Relaxed crystal structures

W4Ni4BeB3 (Pm), relaxed in r2SCAN:
{"group": "Pm", "cell": {"a": 5.754, "b": 3.259, "c": 6.649, "beta": 89.7}, "sites": [["W", "1a", 0.0285, 0, 0.6695], ["W", "1b", 0.465, 0.5, 0.1718], ["W", "1b", 0.9766, 0.5, 0.3373], ["W", "1a", 0.5287, 0, 0.8282], ["Ni", "1a", 0.1479, 0, 0.0558], ["Ni", "1b", 0.3561, 0.5, 0.56], ["Ni", "1b", 0.8598, 0.5, 0.9383], ["Ni", "1a", 0.6451, 0, 0.4458], ["Be", "1a", 0.7728, 0, 0.1293], ["B", "1b", 0.7316, 0.5, 0.6319], ["B", "1b", 0.2313, 0.5, 0.8717], ["B", "1a", 0.2728, 0, 0.3696]]}

WNiB (Cmcm), relaxed in PBEsol:
{"group": "Cmcm", "cell": {"a": 3.159, "b": 12.905, "c": 3.037}, "sites": [["W", "4c", 0, 0.4056, 0.25], ["Ni", "4c", 0, 0.2052, 0.25], ["B", "4c", 0, 0.0372, 0.25]]}

W3Ni3B2 (P-62m), relaxed in r2SCAN:
{"group": "P-62m", "cell": {"a": 5.549, "c": 3.358}, "sites": [["W", "3g", 0.609, 0, 0.5], ["Ni", "3f", 0.2594, 0, 0], ["B", "2c", "1/3", "2/3", 0]]}
